Relaxed structures: Fm-3m NdSe(100) on Fm-3m YSe(100)

1 cell of NdSe(100) on 1 of YSe(100), with [01-1] along [011]; the film is strained by −3.6% and −3.6% in the plane and +0.9% along its normal. The learned potential PET-MAD placed the film on the substrate, for up to three pairs of terminations. DFT then relaxed up to 6 Å on each side of the interface, with the rest of the substrate held and the rest of the film rigid, and the same atoms of each slab alone.

The interface (4 Nd, 9 Se and 5 Y atoms), relaxed in r2SCAN+rVV10:
18
Lattice="4.0599 0 0 0 4.0599 0 0 0 38.4" pbc="T T F"
Se 2.03 2.028 7.167
Y 0 4.057 7.564
Y 2.03 2.024 10.141
Se 4.059 4.055 10.287
Y 0 0 13.078
Se 2.03 2.03 13.078
Y 2.033 2.03 15.934
Se 0.003 0.001 15.968
Se 2.034 2.032 18.8
Y 0.005 0.002 18.855
Se 0.006 0.002 21.713
Nd 2.036 2.032 21.796
Nd 0.007 0.002 24.703
Se 2.037 2.032 24.753
Se 0.008 0.003 27.657
Nd 2.037 2.032 27.701
Nd 0.008 0.007 30.591
Se 2.038 2.037 30.999

The strained slab of Fm-3m NdSe(100) alone (4 Nd and 4 Se atoms), relaxed in r2SCAN+rVV10:
8
Lattice="4.0599 0 0 0 4.0599 0 0 0 23.04" pbc="T T F"
Se 0.006 0.004 6.809
Nd 2.036 2.034 7.338
Nd 0.006 0.002 9.954
Se 2.036 2.032 10.176
Se 0.007 0.002 13.018
Nd 2.037 2.03 13.062
Nd 0.007 0.005 15.951
Se 2.037 2.035 16.359
